Relaxed surfaces of SrCuN (P42/mmc)

Miller indices refer to the conventional cell with roughly a = 3.8 Å, c = 7.4 Å. A slab's termination, or an adsorbate's site, needn't be the most stable one. Unless it was free, the lattice is the bulk crystal's, which may come from another functional.

A (101) slab (20 Cu, 20 N and 20 Sr atoms), relaxed in r2SCAN with the first 24 atoms held:
60
Lattice="7.4636 0 0 0 8.3393 0 0 0 31.2522" pbc="T T F"
N 0 0.83 12.706
Cu 1.866 0.83 12.706
N 3.732 0.83 12.706
Cu 5.598 0.83 12.706
N 1.866 4.999 12.706
N 5.598 4.999 12.706
Sr 0 6.667 13.54
Sr 3.732 6.667 13.54
Cu 1.866 4.164 14.375
Cu 5.598 4.164 14.375
Sr 0 1.662 15.209
Sr 3.732 1.662 15.209
N 1.866 3.329 16.043
N 5.598 3.329 16.043
N 0 7.499 16.043
Cu 1.866 7.499 16.043
N 3.732 7.499 16.043
Cu 5.598 7.499 16.043
Sr 0 4.997 16.878
Sr 3.732 4.997 16.878
Cu 1.866 2.494 17.712
Cu 5.598 2.494 17.712
Sr 0 8.331 18.546
Sr 3.732 8.331 18.546
Cu 1.202 7.341 7.802
Cu 6.262 7.341 7.802
Sr 3.732 5.106 8.39
Sr 0 4.891 8.592
Cu 1.873 2.553 9.313
Cu 5.59 2.553 9.313
N 3.732 2.7 9.345
N 1.938 6.596 9.368
N 5.526 6.596 9.368
N 0 2.567 9.461
Sr 3.732 0.07 9.994
Sr 0 0.091 10.22
Cu 1.862 5.824 11.042
Cu 5.602 5.824 11.042
Sr 3.732 3.348 11.835
Sr 0 3.342 11.902
N 1.866 1.668 19.324
N 5.598 1.668 19.324
Cu 1.866 5.822 19.446
Cu 5.598 5.822 19.446
N 0 5.813 19.468
N 3.732 5.813 19.468
Sr 0 3.284 20.258
Sr 3.732 3.284 20.259
Cu 1.866 0.791 20.966
Cu 5.597 0.791 20.966
Sr 0 6.533 22.073
Sr 3.732 6.533 22.073
N 1.866 8.317 22.593
N 5.598 8.317 22.593
N 0 3.876 22.786
N 3.732 3.876 22.786
Cu 1.866 3.941 22.876
Cu 5.598 3.941 22.876
Sr 0 1.395 23.489
Sr 3.732 1.395 23.489

A (112) slab (20 Cu, 20 N and 20 Sr atoms), relaxed in r2SCAN:
60
Lattice="5.2776 0 0 0 18.2724 0 0 0 26.17" pbc="T T F"
Cu 0.399 4.247 7.693
Cu 0.495 1.873 7.773
Sr 2.928 3.162 8.618
Sr 0.24 7.896 8.629
Sr 0.176 16.89 8.632
Sr 2.437 12.401 8.706
N 1.523 0.795 8.866
N 1.13 5.496 8.88
N 1.57 10.042 9.032
N 1.097 14.568 9.034
Cu 2.841 0.05 9.817
Cu 2.859 9.19 9.886
Cu 5.09 13.742 9.914
Cu 5.223 4.707 10.023
Sr 2.673 6.14 10.82
Sr 0.125 1.594 10.902
N 4.172 8.34 10.871
Sr 0.039 10.716 10.892
N 3.784 12.916 10.924
Sr 2.622 15.289 10.879
N 4.133 17.537 10.853
N 3.91 3.804 10.97
Cu 0.125 7.592 11.968
Cu 2.575 12.166 12.034
Cu 0.064 16.771 11.974
Cu 2.673 3.06 12.063
Sr 2.748 0 13.103
N 1.407 2.259 13.118
Sr 0.041 4.561 13.085
N 1.407 6.863 13.052
Sr 2.748 9.122 13.067
N 1.314 11.393 13.111
Sr 5.225 13.697 13.085
N 1.314 16.001 13.059
Cu 2.673 6.062 14.107
Cu 2.575 15.229 14.136
Cu 0.125 1.53 14.202
Cu 0.064 10.623 14.196
N 3.91 5.317 15.2
N 3.784 14.478 15.246
N 4.172 0.782 15.299
Sr 0.125 7.528 15.268
N 4.133 9.857 15.317
Sr 2.622 12.105 15.291
Sr 0.039 16.678 15.278
Sr 2.673 2.982 15.35
Cu 5.223 4.415 16.147
Cu 5.09 13.652 16.256
Cu 2.859 18.204 16.284
Cu 2.841 9.072 16.353
N 1.097 12.826 17.136
N 1.57 17.352 17.138
N 1.13 3.626 17.29
N 1.523 8.327 17.304
Sr 0.24 1.225 17.541
Sr 0.176 10.504 17.538
Sr 2.437 14.993 17.464
Sr 2.928 5.96 17.552
Cu 0.495 7.248 18.397
Cu 0.399 4.874 18.477

A (101) slab (20 Cu, 20 N and 20 Sr atoms), relaxed in r2SCAN:
60
Lattice="3.7318 0 0 0 16.6786 0 0 0 32.0865" pbc="T T F"
Cu 1.866 15.775 7.727
Sr 0 13.47 8.479
Sr 0 5.24 8.601
Cu 1.866 10.998 9.242
Cu 1.866 2.722 9.283
N 0 11.06 9.317
N 0 2.805 9.371
N 1.866 15.035 9.408
N 1.866 6.636 9.53
Sr 0 0.202 10.032
Sr 0 8.43 10.019
Cu 1.866 14.221 11.057
Cu 1.866 5.846 11.165
Sr 0 11.721 11.821
Sr 0 3.408 11.884
N 0 0.867 12.621
Cu 1.866 0.857 12.634
N 0 9.197 12.6
Cu 1.866 9.191 12.61
N 1.866 13.373 12.709
N 1.866 4.999 12.837
Sr 0 6.703 13.527
Sr 0 15.046 13.505
Cu 1.866 12.539 14.353
Cu 1.866 4.168 14.46
Sr 0 1.668 15.194
Sr 0 10.009 15.152
N 0 7.499 16.043
Cu 1.866 7.499 16.043
N 1.866 11.689 15.987
N 0 15.838 16.043
Cu 1.866 15.838 16.043
N 1.866 3.309 16.099
Sr 0 4.989 16.935
Sr 0 13.33 16.892
Cu 1.866 10.83 17.626
Cu 1.866 2.459 17.734
Sr 0 8.295 18.559
Sr 0 16.63 18.581
N 1.866 9.999 19.25
N 1.866 1.625 19.378
N 0 5.801 19.487
Cu 1.866 5.807 19.477
N 0 14.131 19.465
Cu 1.866 14.141 19.453
Sr 0 11.59 20.203
Sr 0 3.277 20.265
Cu 1.866 9.152 20.922
Cu 1.866 0.777 21.029
Sr 0 6.568 22.068
Sr 0 14.796 22.055
N 1.866 8.362 22.556
N 0 12.193 22.715
N 1.866 16.641 22.679
N 0 3.938 22.77
Cu 1.866 4 22.844
Cu 1.866 12.276 22.804
Sr 0 9.758 23.485
Sr 0 1.528 23.608
Cu 1.866 15.902 24.359

A (001) slab (8 Cu, 8 N and 8 Sr atoms), relaxed in r2SCAN:
24
Lattice="5.2776 0 0 0 5.2776 0 0 0 30.3154" pbc="T T F"
Sr 0 0 7.934
Cu 2.639 0 9.512
Cu 0 2.639 9.512
N 1.212 1.212 9.638
N 4.065 4.065 9.638
Sr 2.639 2.639 11.283
Sr 0 0 11.522
Cu 2.639 0 13.302
N 3.936 1.342 13.292
Cu 0 2.639 13.302
N 1.342 3.936 13.292
Sr 2.639 2.639 15.127
Sr 0 0 15.189
Cu 2.639 0 17.014
N 1.297 1.297 17.024
Cu 0 2.639 17.014
N 3.981 3.981 17.024
Sr 2.639 2.639 18.794
Sr 0 0 19.032
N 3.851 1.427 20.677
N 1.427 3.851 20.677
Cu 2.639 0 20.803
Cu 0 2.639 20.803
Sr 2.639 2.639 22.381

A (102) slab (20 Cu, 20 N and 20 Sr atoms), relaxed in r2SCAN:
60
Lattice="7.4636 0 0 0 10.551 0 0 0 28.5887" pbc="T T F"
N 1.866 0.146 8.321
Sr 0.017 1.512 8.862
Sr 3.715 1.512 8.862
Cu 1.866 4.191 8.962
N 3.733 4.225 9.042
Cu 5.598 4.199 8.953
N 7.463 4.225 9.042
Sr 3.736 6.792 8.959
Sr 7.46 6.792 8.959
Cu 1.866 9.246 9.244
Cu 5.598 9.39 9.291
N 1.866 7.775 10.387
N 5.598 7.816 10.353
Cu 5.598 1.326 11.525
N 0 1.396 11.572
Cu 1.866 1.358 11.558
N 3.732 1.396 11.572
Sr 3.737 4.014 11.623
Sr 7.458 4.014 11.623
Sr 0.015 9.271 11.645
Sr 3.717 9.271 11.645
Cu 1.866 6.549 11.72
Cu 5.598 6.588 11.717
N 1.866 5.264 13.029
N 5.598 5.279 13.025
Sr 0.001 1.329 14.231
Sr 3.731 1.329 14.231
Cu 1.866 3.945 14.296
Cu 5.598 3.957 14.292
N 0 9.227 14.294
Cu 1.866 9.227 14.298
N 3.732 9.227 14.294
Cu 5.598 9.226 14.291
Sr -0.001 6.573 14.358
Sr 3.732 6.573 14.358
N 1.866 2.624 15.564
N 5.598 2.639 15.56
Cu 1.866 1.315 16.872
Cu 5.598 1.353 16.869
Sr 3.747 9.183 16.944
Sr 7.449 9.183 16.944
Sr 0.005 3.889 16.966
Sr 3.727 3.889 16.966
N 0 6.506 17.016
N 3.732 6.506 17.016
Cu 5.598 6.544 17.031
Cu 1.866 6.577 17.064
N 1.866 0.087 18.236
N 5.598 0.127 18.201
Cu 1.866 9.064 19.297
Cu 5.598 9.208 19.345
N 0.001 3.678 19.547
N 3.731 3.678 19.547
Sr 0.004 1.111 19.63
Sr 3.728 1.111 19.63
Cu 1.866 3.704 19.636
Cu 5.598 3.712 19.627
Sr 3.749 6.391 19.727
Sr 7.447 6.391 19.727
N 5.598 7.756 20.268

A (101) slab (40 Cu, 40 N and 40 Sr atoms), relaxed in r2SCAN:
120
Lattice="7.4636 0 0 0 16.6786 0 0 0 32.0865" pbc="T T F"
Cu 1.201 15.708 7.733
Cu 6.268 15.708 7.733
Sr 3.734 13.523 8.363
Sr 0.003 5.209 8.595
Sr 3.734 5.214 8.574
Sr 0.003 13.294 8.581
Cu 1.879 10.933 9.21
Cu 5.59 10.933 9.21
Cu 1.866 2.712 9.288
Cu 5.603 2.712 9.288
N 3.734 2.787 9.34
N 0.003 10.916 9.329
N 3.734 11.077 9.256
N 1.93 15.02 9.329
N 5.539 15.02 9.329
N 0.003 2.794 9.401
N 1.877 6.598 9.52
N 5.592 6.598 9.52
Sr 3.734 0.166 9.913
Sr 0.003 8.375 10.024
Sr 3.734 8.399 9.992
Sr 0.003 0.218 10.124
Cu 1.858 14.219 10.991
Cu 5.611 14.219 10.991
Cu 1.875 5.816 11.157
Cu 5.594 5.816 11.157
Sr 0.003 11.68 11.809
Sr 3.734 11.722 11.755
Sr 0.003 3.404 11.901
Sr 3.734 3.382 11.859
Cu 1.875 0.85 12.627
N 3.734 0.844 12.576
Cu 5.594 0.85 12.627
N 0.003 9.172 12.599
Cu 1.87 9.176 12.586
N 3.734 9.191 12.556
Cu 5.599 9.176 12.586
N 1.865 13.372 12.645
N 5.604 13.372 12.645
N 0.003 0.87 12.656
N 1.874 4.98 12.835
N 5.595 4.98 12.835
Sr 0.003 6.685 13.517
Sr 3.734 6.691 13.502
Sr 0.003 15.032 13.48
Sr 3.734 15.043 13.456
Cu 1.867 12.536 14.293
Cu 5.602 12.536 14.293
Cu 1.874 4.15 14.459
Cu 5.595 4.15 14.459
Sr 0.003 9.996 15.126
Sr 3.734 10.006 15.106
Sr 0.003 1.653 15.196
Sr 3.734 1.661 15.175
N 1.869 11.69 15.929
N 5.6 11.69 15.929
N 0.003 7.485 16.024
Cu 1.869 7.492 16.016
N 3.734 7.499 16.007
Cu 5.6 7.492 16.016
N 0.003 15.821 16.029
Cu 1.869 15.831 16.016
N 3.734 15.841 16.002
Cu 5.6 15.831 16.016
N 1.868 3.293 16.102
N 5.601 3.293 16.102
Sr 3.734 13.33 16.835
Sr 0.003 4.977 16.925
Sr 3.734 4.988 16.905
Sr 0.003 13.322 16.857
Cu 1.864 10.833 17.572
Cu 5.605 10.833 17.572
Cu 1.87 2.447 17.738
Cu 5.599 2.447 17.738
Sr 0.003 8.293 18.529
Sr 3.734 8.298 18.514
Sr 0.003 16.62 18.576
Sr 3.734 16.63 18.551
N 1.863 10.004 19.196
N 5.606 10.004 19.196
N 1.872 1.611 19.386
N 5.597 1.611 19.386
Cu 1.867 5.807 19.446
N 3.734 5.811 19.432
Cu 5.602 5.807 19.446
Cu 1.862 14.134 19.404
N 3.734 14.114 19.375
Cu 5.607 14.134 19.404
N 0.003 5.793 19.475
N 0.003 14.139 19.455
Sr 3.734 11.579 20.13
Sr 3.734 3.304 20.222
Sr 0.003 11.601 20.173
Sr 0.003 3.262 20.277
Cu 1.862 9.167 20.874
Cu 5.607 9.167 20.874
Cu 1.88 0.764 21.04
Cu 5.589 0.764 21.04
Sr 3.734 14.765 21.907
Sr 0.003 6.584 22.04
Sr 3.734 6.608 22.008
Sr 0.003 14.818 22.118
N 1.86 8.385 22.512
N 5.609 8.385 22.512
N 3.734 12.189 22.63
N 3.734 4.067 22.702
N 0.003 12.197 22.691
Cu 1.871 12.271 22.743
Cu 5.598 12.271 22.743
N 1.807 16.642 22.702
N 5.662 16.642 22.702
N 0.003 3.907 22.775
Cu 1.858 4.051 22.822
Cu 5.611 4.051 22.822
Sr 3.734 9.774 23.436
Sr 3.734 1.689 23.451
Sr 0.003 9.769 23.458
Sr 0.003 1.46 23.669
Cu 2.536 15.954 24.299
Cu 4.933 15.954 24.299
